Relaxed surfaces of Y5HfN6 (C2/m)

Miller indices refer to the conventional cell with roughly a = 5.9 Å, b = 10.3 Å, c = 5.9 Å, beta = 109.5°. A slab's termination, or an adsorbate's site, needn't be the most stable one. Unless it was free, the lattice is the bulk crystal's, which may come from another functional.

A (131) slab (5 Hf, 30 N and 25 Y atoms), relaxed in r2SCAN:
60
Lattice="7.6195 0 0 3.0445 9.1454 0 0 0 25.1615" pbc="T T F"
Y 3.053 1.525 7.802
N 0.79 2.297 7.781
Y 6.093 3.079 7.789
N 3.845 3.943 7.815
Y 1.573 4.587 7.804
N 6.721 5.39 7.828
N 2.425 6.805 7.812
Y 7.573 7.609 7.802
N 5.299 8.26 7.832
Y 3.053 9.117 7.79
N 5.32 0.756 7.929
Hf 4.57 6.098 7.99
N 7.52 0.036 10.135
Hf 5.343 0.763 10.142
N 3.148 1.486 10.111
N 6.071 2.947 10.128
N 4.575 6.102 10.062
N 7.641 7.719 10.126
Y 8.376 2.287 10.165
Y 3.805 3.789 10.2
N 9.137 4.573 10.229
Y 6.879 5.325 10.196
Y 9.88 6.869 10.196
Y 5.339 8.404 10.204
N 5.342 0.765 12.465
Y 0 0 12.581
Y 3.049 1.522 12.582
N 8.409 2.396 12.573
Y 6.098 3.045 12.563
N 3.702 3.852 12.585
Hf 1.522 4.573 12.581
N 6.962 5.293 12.576
Y 4.566 6.1 12.599
N 2.255 6.749 12.589
Y 7.615 7.624 12.579
N 5.322 8.38 12.696
N 1.527 4.572 14.932
Y 5.325 0.741 14.958
N 3.023 1.427 15.036
Y 0.784 2.276 14.966
Y 3.785 3.821 14.965
Y 6.859 5.356 14.962
N 4.593 6.198 15.033
Y 2.288 6.859 14.996
Hf 5.321 8.382 15.02
N 3.144 9.109 15.027
N 6.089 3.044 15.099
N 7.516 7.659 15.051
Hf 6.094 3.048 17.172
N 5.344 8.39 17.233
N 5.365 0.885 17.329
N 8.239 2.34 17.35
N 3.943 3.755 17.334
N 6.819 5.202 17.347
Y 7.611 0.028 17.372
Y 3.091 1.536 17.36
Y 9.091 4.558 17.358
Y 4.571 6.066 17.373
N 9.874 6.848 17.38
Y 7.611 7.62 17.36

A (131) slab with HfN4Y5 beyond the crystal's formula (5 Hf, 28 N and 25 Y atoms), relaxed in r2SCAN:
58
Lattice="7.6195 0 0 3.0445 9.1454 0 0 0 24.9567" pbc="T T F"
N 7.474 0.056 7.726
N 3.178 1.473 7.711
Y 8.314 2.262 7.721
N 6.052 2.927 7.732
Y 3.774 3.679 7.666
Y 6.938 5.269 7.696
Y 9.803 6.945 7.662
N 7.663 7.757 7.706
Y 5.422 8.492 7.684
N 9.108 4.572 7.812
Hf 5.361 0.776 7.912
N 5.341 0.769 9.974
N 8.403 2.384 10.029
N 3.703 3.852 10.01
N 6.949 5.297 9.999
N 2.258 6.755 10.009
Y 3.021 1.53 10.125
Y 6.091 3.076 10.112
Hf 1.545 4.575 10.052
Y 4.564 6.101 10.127
Y 7.596 7.6 10.102
N 5.327 8.382 10.113
Y 3.074 9.124 10.098
N 1.531 4.575 12.355
N 4.593 6.197 12.448
Y 5.338 0.761 12.495
N 3.021 1.423 12.509
Y 8.37 2.291 12.476
Y 3.807 3.81 12.478
Y 6.863 5.329 12.481
Y 9.896 6.859 12.462
N 7.506 7.662 12.484
Hf 5.329 8.383 12.478
N 3.152 9.104 12.473
N 6.082 3.045 12.602
Y 3.05 1.519 14.829
Y 1.522 4.544 14.845
Y 4.593 6.091 14.832
N 5.332 8.384 14.843
Y 0.018 0.02 14.855
N 5.356 0.865 14.947
Hf 6.069 3.045 14.905
N 3.911 3.768 14.947
N 6.83 5.236 14.928
Y 7.585 7.642 14.859
N 8.284 2.323 14.958
N 9.892 6.851 14.983
Hf 9.872 6.844 17.045
N 6.126 3.048 17.145
N 9.181 4.693 17.225
Y 6.919 5.358 17.236
N 4.436 6.147 17.246
N 7.76 7.564 17.23
Y 5.43 0.675 17.294
Y 8.295 2.351 17.26
Y 3.839 3.941 17.29
Y 5.236 8.273 17.273
N 10.615 9.008 17.251

A (131) slab with N6Y10 beyond the crystal's formula (8 Hf, 54 N and 50 Y atoms), relaxed in r2SCAN:
112
Lattice="9.6388 0 0 -4.8134 14.4588 0 0 0 25.1615" pbc="T T F"
Y 2.313 2.241 7.727
Y -2.337 7.159 7.736
Y 2.325 7.396 7.735
Y 7.298 2.54 7.756
Y 0.002 4.814 7.796
N 7.496 4.829 7.835
N 0.041 7.274 7.776
Y -0.022 9.695 7.809
N 2.399 9.742 7.836
Y 4.816 9.776 7.785
Y -2.421 12.048 7.837
N 0.139 12.049 7.85
N 2.404 14.241 7.821
Y 0.061 14.305 7.784
N -2.422 14.447 7.784
Y 4.745 14.398 7.819
N 0 2.37 7.912
N -2.424 9.664 7.934
N 4.695 12.037 7.863
Hf 2.407 12.045 8.029
N -0.008 0.107 10.145
N 2.324 2.41 10.066
N 7.314 2.448 10.081
N 0.026 4.698 10.128
Y 7.194 4.832 10.128
N -2.422 7.306 10.083
Hf -2.437 9.613 10.138
N -0.11 9.619 10.114
N 4.928 9.65 10.132
N -2.416 11.945 10.131
N 2.415 12.041 10.095
Y 7.208 0.043 10.191
Hf 0.015 2.42 10.16
Y 4.819 2.454 10.194
Y 2.486 4.827 10.206
Y 0.016 7.22 10.174
N 2.42 7.229 10.172
Y 4.814 7.178 10.208
Y 2.436 9.608 10.213
Y -0.023 12.041 10.235
Y 4.838 12.053 10.245
N -0.001 14.448 10.241
Y -2.393 14.454 10.184
N 4.824 4.805 10.338
N 0.01 2.399 12.44
N -2.414 9.619 12.435
N 4.817 2.289 12.538
Y -0.01 9.626 12.538
Y 0 0 12.581
N 2.522 0.003 12.577
Hf 4.819 0 12.581
Y 2.411 2.403 12.554
Y 7.239 2.426 12.563
Y 0 4.829 12.561
Y 4.835 4.833 12.624
N 2.407 4.939 12.563
Y -2.407 7.229 12.581
N 0.114 7.223 12.586
Hf 2.413 7.229 12.581
N 4.711 7.235 12.576
N 2.418 9.52 12.598
Y 4.825 9.63 12.601
Y -2.413 12.033 12.599
Y 2.415 12.055 12.607
N 0.008 12.17 12.624
N 2.303 14.456 12.584
N 7.239 4.84 12.727
N 4.816 12.06 12.721
N 0.002 9.653 14.824
N 4.827 0.01 14.921
Y -0.012 2.406 14.916
Y 4.848 2.418 14.926
Y 2.39 4.85 14.948
Y 7.219 0.005 14.977
N 7.242 2.514 15.031
N -0.103 4.809 15.029
N 4.935 4.84 15.047
Hf 7.262 4.846 15.023
N 2.406 7.23 14.99
Y 4.809 7.239 14.987
Y 0.011 7.281 14.954
Y -2.368 9.627 15.034
Y 2.339 9.632 14.955
N 4.8 9.761 15.034
Y 0.006 12.004 14.967
Hf 4.81 12.039 15.001
Y -2.383 14.416 14.97
N 4.833 14.351 15.017
N 2.41 2.418 15.066
N 7.247 7.153 15.078
N -2.489 12.011 15.081
N 2.501 12.049 15.096
Hf 2.418 2.414 17.132
N 7.249 4.795 17.228
N 4.825 12.088 17.249
Y 0.08 0.061 17.342
N 2.421 0.218 17.34
N 0.13 2.422 17.298
N 4.687 2.41 17.312
Y 7.247 2.411 17.325
N 2.426 4.717 17.326
N -2.67 9.63 17.327
N 7.248 0.012 17.378
Y 4.765 0.153 17.378
Y 0.009 4.683 17.376
Y 4.848 4.764 17.352
Y 2.5 7.063 17.426
N 4.784 7.185 17.386
Y 7.162 7.3 17.425
Y 4.823 9.644 17.366
Y -2.473 11.919 17.405
Y 2.513 12.218 17.434

A (131) slab with HfN4Y15 beyond the crystal's formula (8 Hf, 46 N and 50 Y atoms), relaxed in r2SCAN:
104
Lattice="10.2258 0 0 -3.408 13.6288 0 0 0 24.9567" pbc="T T F"
N 0.076 0.072 7.747
Y 8.611 1.705 7.706
Y 5.008 1.77 7.714
N 0.082 3.265 7.733
N 3.318 3.302 7.735
Y 1.697 4.883 7.664
Y 8.518 4.917 7.686
Y 5.123 5.034 7.691
Y -1.751 8.677 7.672
Y 1.732 8.655 7.67
Y 5.253 11.914 7.7
Y 1.537 11.989 7.688
Y -1.65 12.073 7.714
N 3.319 0.107 7.759
N 6.794 3.414 7.83
N 0.001 10.21 7.803
Hf 1.697 1.67 7.959
N -1.662 8.593 9.943
N 1.664 8.586 9.934
N 1.701 1.693 10.014
N 8.432 1.766 10.042
N 8.437 5.024 10.015
N 5.18 5.075 9.973
N -1.622 11.859 10.05
N 1.621 11.859 10.008
N 5.19 1.787 10.05
Y -0.004 3.426 10.141
Y 3.414 3.421 10.148
Hf 6.806 3.38 10.076
N 1.71 5.112 10.134
Y 0.001 6.799 10.086
Y 3.357 6.765 10.085
Y 6.868 6.77 10.095
Hf -0.01 10.239 10.07
Y 3.388 10.292 10.096
Y 6.859 10.278 10.148
N 5.124 11.903 10.067
Y 3.398 13.621 10.124
Y 6.798 13.605 10.127
Y 3.427 0.006 10.161
N -0.001 10.201 12.328
Y 8.519 1.709 12.393
N 6.807 3.404 12.394
N 0.079 6.747 12.42
N 3.322 6.742 12.422
Y 1.714 8.524 12.423
N 3.491 10.304 12.44
Y 1.696 1.701 12.534
Y 5.117 1.714 12.503
N 0.087 3.482 12.535
N 3.331 3.478 12.536
Hf 1.705 5.112 12.478
Y 5.125 5.125 12.472
Y 8.51 5.1 12.485
Y -1.708 8.511 12.453
N 6.747 10.295 12.492
Y -1.694 11.931 12.488
Y 1.695 11.922 12.469
Hf 5.114 11.927 12.478
N 6.736 13.549 12.516
N 3.48 13.559 12.465
N 3.411 0.024 12.629
N 6.828 6.821 12.563
Y 5.116 8.516 12.564
N 1.699 5.113 14.823
Y -0.005 6.804 14.809
Y 3.414 6.799 14.815
Y -0.018 10.219 14.795
Y 3.429 10.249 14.83
Y 6.829 10.233 14.833
Y 3.368 13.576 14.808
Y 3.408 3.426 14.871
Y 0.053 3.46 14.871
Y 6.767 3.454 14.862
N 5.198 5.2 14.942
Hf 6.829 6.844 14.881
N -1.78 8.438 14.906
N 1.708 8.532 14.943
N 5.203 8.459 14.915
N -1.62 11.994 14.949
N 1.624 11.995 14.907
N 5.103 11.951 14.89
Y -3.387 13.562 14.861
Hf 0.012 13.614 14.887
N 1.746 1.639 15.022
N 5.071 1.632 15.014
N 8.455 5.15 14.983
Hf 1.713 8.554 16.998
N 6.841 6.811 17.126
N 3.409 0.015 17.153
N 0.091 6.923 17.221
N 3.328 6.96 17.224
Y -1.598 8.454 17.242
N 0.091 10.118 17.197
N 3.334 10.153 17.21
Y 1.652 11.781 17.243
Y 5.16 1.548 17.285
Y 1.677 1.57 17.287
Y 8.512 5.191 17.266
Y 1.713 5.342 17.293
Y 5.117 5.308 17.27
Y 5.025 8.52 17.251
Y -1.535 11.865 17.268
Y 4.974 11.939 17.257

A (131) slab with HfN2Y5 beyond the crystal's formula (5 Hf, 26 N and 25 Y atoms), relaxed in r2SCAN:
56
Lattice="7.6195 0 0 3.0445 9.1454 0 0 0 25.1615" pbc="T T F"
Y 7.605 0.069 7.815
Y 3.023 1.41 7.816
N 8.35 2.294 7.783
Y 6.114 2.999 7.819
Y 9.034 4.523 7.805
N 6.718 5.387 7.825
Y 7.571 7.671 7.827
N 5.31 8.247 7.832
N 5.321 0.758 7.924
Hf 4.773 6.195 7.977
N 4.595 6.107 10.03
N 7.517 0.03 10.124
N 3.139 1.482 10.111
N 6.057 2.949 10.125
N 7.647 7.728 10.135
Hf 5.334 0.758 10.185
Y 0.766 2.288 10.209
Y 3.79 3.796 10.226
N 9.134 4.57 10.2
Y 6.89 5.323 10.227
Y 9.887 6.854 10.234
Y 5.325 8.408 10.252
N 5.345 0.765 12.453
Y 0 0 12.581
Y 3.048 1.523 12.586
N 8.406 2.393 12.601
Y 6.089 3.045 12.562
N 3.706 3.853 12.558
Hf 1.522 4.573 12.581
N 6.958 5.293 12.604
Y 4.575 6.1 12.599
N 2.258 6.752 12.561
Y 7.616 7.623 12.576
N 5.319 8.38 12.708
Y 5.339 0.737 14.91
Y 0.777 2.291 14.928
Y 3.774 3.823 14.935
Y 6.874 5.349 14.936
N 3.017 1.418 15.026
N 1.53 4.575 14.962
N 4.607 6.196 15.037
Y 9.898 6.857 14.953
Hf 5.33 8.387 14.976
N 3.147 9.115 15.038
N 6.07 3.038 15.132
N 7.525 7.664 15.05
Hf 5.891 2.95 17.184
N 5.343 8.387 17.238
N 5.354 0.898 17.33
Y 3.093 1.474 17.335
N 3.946 3.758 17.336
Y 4.55 6.146 17.342
Y 7.641 7.736 17.346
Y 3.059 9.077 17.346
Y 1.63 4.623 17.357
N 2.314 6.852 17.378

A (131) slab with O added as an adsorbate (3 Hf, 18 N, 1 O and 15 Y atoms), relaxed in r2SCAN with the first 23 atoms held:
37
Lattice="7.6195 0 0 3.0445 9.1454 0 0 0 20.3419" pbc="T T F"
N 0.789 2.292 6.515
Y 6.094 3.08 6.535
Y 1.574 4.588 6.543
N 2.428 6.807 6.543
Y 3.054 9.117 6.535
Y 3.055 1.523 6.554
N 3.847 3.941 6.556
N 6.715 5.391 6.565
Y 7.571 7.608 6.553
N 5.298 8.259 6.575
N 5.318 0.755 6.693
Hf 4.565 6.101 6.738
N 4.571 6.099 8.846
N 7.521 0.035 8.934
Hf 5.335 0.763 8.921
N 3.149 1.491 8.908
Y 0.757 2.268 8.889
N 6.078 2.956 8.92
Y 3.829 3.783 8.926
Y 6.857 5.335 8.921
Y 9.886 6.888 8.916
N 7.636 7.715 8.922
Y 5.338 8.403 8.953
N 9.146 4.604 8.936
N 5.216 0.705 10.998
N 0.951 2.541 11.094
Hf 1.533 4.567 11.086
Y 3.065 1.564 11.323
N 3.67 3.903 11.26
N 7.028 5.291 11.26
N 2.27 6.738 11.262
Y 7.619 7.611 11.33
N 5.326 8.362 11.293
Y 4.513 6.083 11.369
Y 7.561 0.08 11.573
Y 6.261 2.923 11.618
O 6.924 1.466 12.987

A (131) slab with O added as an adsorbate (3 Hf, 18 N, 1 O and 15 Y atoms), relaxed in r2SCAN with the first 23 atoms held:
37
Lattice="7.6195 0 0 3.0445 9.1454 0 0 0 20.3419" pbc="T T F"
N 0.789 2.292 6.515
Y 6.094 3.08 6.535
Y 1.574 4.588 6.543
N 2.428 6.807 6.543
Y 3.054 9.117 6.535
Y 3.055 1.523 6.554
N 3.847 3.941 6.556
N 6.715 5.391 6.565
Y 7.571 7.608 6.553
N 5.298 8.259 6.575
N 5.318 0.755 6.693
Hf 4.565 6.101 6.738
N 4.571 6.099 8.846
N 7.521 0.035 8.934
Hf 5.335 0.763 8.921
N 3.149 1.491 8.908
Y 0.757 2.268 8.889
N 6.078 2.956 8.92
Y 3.829 3.783 8.926
Y 6.857 5.335 8.921
Y 9.886 6.888 8.916
N 7.636 7.715 8.922
Y 5.338 8.403 8.953
N 9.13 4.577 8.748
N 5.339 0.767 11.107
N 0.78 2.312 11.216
N 3.779 3.831 11.235
N 6.863 5.331 11.216
N 2.281 6.834 11.23
Y 7.612 0.006 11.305
Y 6.139 3.071 11.326
Y 7.624 7.581 11.348
N 5.319 8.383 11.27
Y 3.038 1.567 11.354
Y 4.528 6.072 11.387
Hf 1.53 4.568 11.559
O 9.124 4.579 13.357

A (131) slab (3 Hf, 18 N and 15 Y atoms), relaxed in r2SCAN with the first 23 atoms held:
36
Lattice="7.6195 0 0 3.0445 9.1454 0 0 0 20.3419" pbc="T T F"
N 0.789 2.292 6.515
Y 6.094 3.08 6.535
Y 1.574 4.588 6.543
N 2.428 6.807 6.543
Y 3.054 9.117 6.535
Y 3.055 1.523 6.554
N 3.847 3.941 6.556
N 6.715 5.391 6.565
Y 7.571 7.608 6.553
N 5.298 8.259 6.575
N 5.318 0.755 6.693
Hf 4.565 6.101 6.738
N 4.571 6.099 8.846
N 7.521 0.035 8.934
Hf 5.335 0.763 8.921
N 3.149 1.491 8.908
Y 0.757 2.268 8.889
N 6.078 2.956 8.92
Y 3.829 3.783 8.926
Y 6.857 5.335 8.921
Y 9.886 6.888 8.916
N 7.636 7.715 8.922
Y 5.338 8.403 8.953
N 1.524 4.573 8.995
N 5.349 0.769 11.141
Hf 1.53 4.571 11.099
Y 7.615 0.001 11.282
Y 3.041 1.554 11.301
N 8.417 2.412 11.263
Y 6.143 3.062 11.283
N 3.669 3.863 11.288
N 6.992 5.281 11.27
Y 4.523 6.083 11.297
N 2.25 6.731 11.283
Y 7.62 7.592 11.301
N 5.307 8.378 11.317

A (131) slab (3 Hf, 18 N and 15 Y atoms), relaxed in RPBE:
36
Lattice="7.69 0 0 3.0699 9.2309 0 0 0 20.3827" pbc="T T F"
Y 3.082 1.538 7.812
N 0.796 2.314 7.757
Y 6.151 3.112 7.792
N 3.88 3.975 7.801
Y 1.595 4.63 7.799
N 6.775 5.443 7.807
N 2.451 6.871 7.785
Y 7.632 7.68 7.811
N 5.347 8.339 7.819
Y 3.079 9.201 7.793
N 5.366 0.763 7.933
Hf 4.606 6.159 7.993
N 4.611 6.157 10.122
N 7.593 0.035 10.203
Hf 5.384 0.77 10.191
N 3.176 1.506 10.18
Y 0.763 2.29 10.157
N 6.135 2.988 10.19
Y 3.864 3.82 10.197
Y 6.919 5.386 10.191
Y 9.974 6.952 10.186
N 7.703 7.784 10.193
Y 5.386 8.481 10.226
N 1.537 4.615 10.261
N 5.403 0.778 12.45
Hf 1.543 4.613 12.39
Y 7.686 0.003 12.571
Y 3.069 1.571 12.59
N 8.492 2.432 12.564
Y 6.207 3.092 12.572
N 3.698 3.901 12.598
N 7.063 5.329 12.575
Y 4.553 6.141 12.584
N 2.268 6.797 12.582
Y 7.688 7.66 12.591
N 5.352 8.457 12.625

A (131) slab with N added as an adsorbate (3 Hf, 19 N and 15 Y atoms), relaxed in RPBE with the first 23 atoms held:
37
Lattice="7.69 0 0 3.0699 9.2309 0 0 0 20.3827" pbc="T T F"
N 0.796 2.314 6.507
Y 6.151 3.112 6.542
Y 1.595 4.63 6.549
N 2.451 6.871 6.535
Y 3.079 9.201 6.543
Y 3.082 1.538 6.562
N 3.88 3.975 6.551
N 6.775 5.443 6.557
Y 7.632 7.68 6.561
N 5.347 8.339 6.569
N 5.366 0.763 6.683
Hf 4.606 6.159 6.743
Hf 5.384 0.77 8.941
N 3.176 1.506 8.93
Y 0.763 2.29 8.907
N 6.135 2.988 8.94
Y 3.864 3.82 8.947
Y 6.919 5.386 8.941
N 4.611 6.157 8.872
Y 9.974 6.952 8.936
N 7.703 7.784 8.943
N 7.593 0.035 8.953
Y 5.386 8.481 8.976
N 1.534 4.616 9.015
N 5.386 0.775 10.992
Hf 1.543 4.61 11.141
N 0.82 2.44 11.306
N 3.691 3.913 11.314
N 7.049 5.331 11.335
N 2.271 6.783 11.31
N 5.331 8.452 11.349
Y 7.661 0.017 11.395
Y 3.102 1.564 11.426
Y 6.218 3.065 11.4
Y 4.556 6.143 11.358
Y 7.697 7.682 11.419
N 5.413 0.78 12.39

A (131) slab with N added as an adsorbate (3 Hf, 19 N and 15 Y atoms), relaxed in RPBE with the first 23 atoms held:
37
Lattice="7.69 0 0 3.0699 9.2309 0 0 0 20.3827" pbc="T T F"
N 0.796 2.314 6.507
Y 6.151 3.112 6.542
Y 1.595 4.63 6.549
N 2.451 6.871 6.535
Y 3.079 9.201 6.543
Y 3.082 1.538 6.562
N 3.88 3.975 6.551
N 6.775 5.443 6.557
Y 7.632 7.68 6.561
N 5.347 8.339 6.569
N 5.366 0.763 6.683
Hf 4.606 6.159 6.743
Hf 5.384 0.77 8.941
N 3.176 1.506 8.93
Y 0.763 2.29 8.907
N 6.135 2.988 8.94
Y 3.864 3.82 8.947
Y 6.919 5.386 8.941
N 4.611 6.157 8.872
Y 9.974 6.952 8.936
N 7.703 7.784 8.943
N 7.593 0.035 8.953
Y 5.386 8.481 8.976
N 9.206 4.624 8.971
N 3.765 3.878 11.089
N 5.393 0.778 11.192
Hf 9.218 4.622 11.214
Y 7.677 0.003 11.314
N 8.46 2.412 11.282
Y 6.217 3.076 11.347
N 7.088 5.321 11.325
N 9.952 6.83 11.301
Y 7.681 7.676 11.343
Y 3.054 1.597 11.419
N 5.349 8.455 11.373
Y 4.509 6.13 11.453
N 3.424 4.008 12.441

A (10-1) slab (3 Hf, 18 N and 15 Y atoms), relaxed in RPBE:
36
Lattice="6.8779 0 0 0 10.3223 0 0 0 20.3802" pbc="T T F"
N 3.468 0 7.758
Y 1.716 1.749 7.794
Y 5.158 1.704 7.814
N 0.092 3.541 7.793
N 3.343 3.54 7.807
Y 5.154 5.161 7.791
N 0.092 6.781 7.793
N 3.343 6.783 7.807
Y 1.716 8.573 7.794
Y 5.158 8.618 7.814
N 6.851 0 7.926
Hf 1.715 5.161 7.982
N 1.723 5.161 10.105
Y 3.434 0 10.19
Hf 6.873 0 10.19
N 1.648 1.651 10.199
N 5.22 1.651 10.181
Y 3.434 3.411 10.19
Y 6.873 3.414 10.19
Y 3.434 6.912 10.19
Y 6.873 6.908 10.19
N 1.648 8.671 10.199
N 5.22 8.671 10.181
N 5.145 5.161 10.276
Hf 5.153 5.161 12.398
N 0.017 0 12.454
N 3.4 0 12.622
Y 1.71 1.704 12.566
Y 5.152 1.749 12.586
N 3.525 3.54 12.573
N 6.776 3.541 12.587
Y 1.714 5.161 12.589
N 3.525 6.783 12.573
N 6.776 6.781 12.587
Y 1.71 8.618 12.566
Y 5.152 8.573 12.586

A (10-1) slab with N added as an adsorbate (3 Hf, 19 N and 15 Y atoms), relaxed in RPBE with the first 23 atoms held:
37
Lattice="6.8779 0 0 0 10.3223 0 0 0 20.3802" pbc="T T F"
N 3.468 0 6.508
Y 1.716 1.749 6.544
N 0.092 3.541 6.543
Y 5.154 5.161 6.541
N 0.092 6.781 6.543
Y 1.716 8.573 6.544
Y 5.158 1.704 6.564
N 3.343 3.54 6.557
N 3.343 6.783 6.557
Y 5.158 8.618 6.564
N 6.851 0 6.676
Hf 1.715 5.161 6.732
Y 3.434 0 8.94
Hf 6.873 0 8.94
N 1.648 1.651 8.949
N 5.22 1.651 8.931
Y 3.434 3.411 8.94
Y 6.873 3.414 8.94
N 1.723 5.161 8.855
Y 3.434 6.912 8.94
Y 6.873 6.908 8.94
N 1.648 8.671 8.949
N 5.22 8.671 8.931
N 5.141 5.161 9.035
N 6.872 -0.001 10.986
Hf 5.156 5.162 11.152
N 3.405 0 11.328
N 3.519 3.527 11.327
N 6.773 3.557 11.312
N 3.52 6.795 11.327
N 6.773 6.765 11.313
Y 1.698 1.678 11.397
Y 5.168 1.732 11.419
Y 1.716 5.161 11.359
Y 1.698 8.644 11.397
Y 5.168 8.591 11.419
N 0.02 0 12.385

A (10-1) slab with N added as an adsorbate (3 Hf, 19 N and 15 Y atoms), relaxed in RPBE with the first 23 atoms held:
37
Lattice="6.8779 0 0 0 10.3223 0 0 0 20.3802" pbc="T T F"
N 3.468 0 6.508
Y 1.716 1.749 6.544
N 0.092 3.541 6.543
Y 5.154 5.161 6.541
N 0.092 6.781 6.543
Y 1.716 8.573 6.544
Y 5.158 1.704 6.564
N 3.343 3.54 6.557
N 3.343 6.783 6.557
Y 5.158 8.618 6.564
N 6.851 0 6.676
Hf 1.715 5.161 6.732
Y 3.434 0 8.94
Hf 6.873 0 8.94
N 1.648 1.651 8.949
N 5.22 1.651 8.931
Y 3.434 3.411 8.94
Y 6.873 3.414 8.94
N 1.723 5.161 8.855
Y 3.434 6.912 8.94
Y 6.873 6.908 8.94
N 1.648 8.671 8.949
N 5.22 8.671 8.931
N 5.164 5.146 8.997
N 3.483 6.829 11.083
Hf 5.173 5.156 11.222
N 0.012 10.314 11.194
Y 1.716 1.711 11.318
Y 5.147 1.737 11.349
N 3.509 3.485 11.284
N 6.815 6.781 11.302
Y 1.691 8.638 11.34
N 3.4 0 11.355
N 6.768 3.551 11.356
Y 1.755 5.171 11.447
Y 5.14 8.532 11.416
N 3.729 6.549 12.432

A (131) slab with O added as an adsorbate (4 Hf, 24 N, 1 O and 20 Y atoms), relaxed in RPBE with the first 24 atoms held:
49
Lattice="7.69 0 0 3.0699 9.2309 0 0 0 22.8151" pbc="T T F"
N 0.795 2.32 6.523
Y 6.149 3.115 6.54
Y 3.084 9.197 6.541
Y 3.076 1.544 6.552
N 3.88 3.975 6.556
Y 1.594 4.629 6.555
N 6.784 5.439 6.577
N 2.448 6.868 6.551
Y 7.633 7.674 6.553
N 5.347 8.336 6.56
N 5.367 0.764 6.676
Hf 4.61 6.152 6.744
N 4.616 6.156 8.844
N 7.586 0.038 8.899
Hf 5.39 0.775 8.879
N 3.175 1.504 8.881
Y 8.453 2.313 8.927
N 6.128 2.975 8.899
N 7.709 7.787 8.894
Y 3.838 3.826 8.964
N 9.223 4.615 8.996
Y 6.944 5.371 8.966
Y 9.972 6.927 8.957
Y 5.387 8.482 8.955
N 5.412 0.775 11.3
N 0.808 2.429 11.337
Y 7.68 0.06 11.392
Y 3.079 1.587 11.385
N 3.71 3.877 11.36
N 6.969 5.342 11.391
Y 4.58 6.092 11.418
N 2.298 6.872 11.389
Y 7.717 7.681 11.363
N 5.361 8.438 11.437
Y 6.166 3.071 11.483
Hf 1.546 4.552 11.455
N 9.164 4.751 13.507
N 3.096 1.245 13.614
Hf 5.384 8.459 13.559
N 4.641 6.291 13.745
N 7.572 7.72 13.724
N 3.236 9.161 13.747
Y 5.337 0.751 13.81
N 6.106 3.048 13.834
Y 6.906 5.405 13.809
Y 2.352 6.939 13.77
Y 0.91 2.314 14.171
Y 3.72 3.78 14.154
O 2.332 3.083 15.551

A (131) slab with O added as an adsorbate (4 Hf, 24 N, 1 O and 20 Y atoms), relaxed in RPBE with the first 24 atoms held:
49
Lattice="7.69 0 0 3.0699 9.2309 0 0 0 22.8151" pbc="T T F"
N 0.795 2.32 6.523
Y 6.149 3.115 6.54
Y 3.084 9.197 6.541
Y 3.076 1.544 6.552
N 3.88 3.975 6.556
Y 1.594 4.629 6.555
N 6.784 5.439 6.577
N 2.448 6.868 6.551
Y 7.633 7.674 6.553
N 5.347 8.336 6.56
N 5.367 0.764 6.676
Hf 4.61 6.152 6.744
N 4.616 6.156 8.844
N 7.586 0.038 8.899
Hf 5.39 0.775 8.879
N 3.175 1.504 8.881
Y 8.453 2.313 8.927
N 6.128 2.975 8.899
N 7.709 7.787 8.894
Y 3.838 3.826 8.964
N 9.223 4.615 8.996
Y 6.944 5.371 8.966
Y 9.972 6.927 8.957
Y 5.387 8.482 8.955
N 5.39 0.772 11.085
Y 7.643 0.017 11.409
Y 3.094 1.51 11.404
N 8.46 2.391 11.425
Y 6.135 3.017 11.434
N 3.756 3.898 11.403
Hf 9.217 4.61 11.429
N 7.024 5.338 11.394
Y 4.619 6.168 11.39
N 2.295 6.826 11.392
Y 7.685 7.75 11.394
N 5.367 8.461 11.412
N 1.56 4.632 13.593
N 7.799 7.662 13.647
N 3.071 1.669 13.653
N 4.678 6.292 13.748
Y 8.421 2.265 13.816
N 6.16 3.161 13.816
Y 3.853 3.835 13.759
Y 6.936 5.401 13.789
Y 9.99 6.941 13.755
N 3.274 9.151 13.78
Hf 5.27 8.397 13.877
Y 4.868 0.554 14.493
O 6.242 8.907 15.529

A (131) slab with O added as an adsorbate (4 Hf, 24 N, 1 O and 20 Y atoms), relaxed in RPBE with the first 24 atoms held:
49
Lattice="7.69 0 0 3.0699 9.2309 0 0 0 22.8151" pbc="T T F"
N 0.795 2.32 6.523
Y 6.149 3.115 6.54
Y 3.084 9.197 6.541
Y 3.076 1.544 6.552
N 3.88 3.975 6.556
Y 1.594 4.629 6.555
N 6.784 5.439 6.577
N 2.448 6.868 6.551
Y 7.633 7.674 6.553
N 5.347 8.336 6.56
N 5.367 0.764 6.676
Hf 4.61 6.152 6.744
N 4.616 6.156 8.844
N 7.586 0.038 8.899
Hf 5.39 0.775 8.879
N 3.175 1.504 8.881
Y 8.453 2.313 8.927
N 6.128 2.975 8.899
N 7.709 7.787 8.894
Y 3.838 3.826 8.964
N 9.223 4.615 8.996
Y 6.944 5.371 8.966
Y 9.972 6.927 8.957
Y 5.387 8.482 8.955
N 5.385 0.771 11.28
N 5.36 8.456 11.25
Y 3.065 1.499 11.408
N 8.485 2.404 11.416
Y 6.159 3.061 11.401
N 3.736 3.886 11.412
N 7.017 5.35 11.414
Y 4.618 6.192 11.426
N 2.281 6.824 11.418
Y 7.658 7.713 11.409
Y 3.087 9.222 11.396
Hf 1.54 4.616 11.461
N 1.54 4.619 13.615
N 3.073 1.505 13.735
N 4.625 6.179 13.732
N 7.651 7.715 13.745
N 3.077 9.224 13.71
Y 5.355 0.752 13.843
Y 0.774 2.261 13.826
N 6.136 3.071 13.76
Y 3.846 3.84 13.782
Y 6.906 5.414 13.827
Y 2.334 6.953 13.825
Hf 5.393 8.46 14.114
O 5.338 8.475 15.931
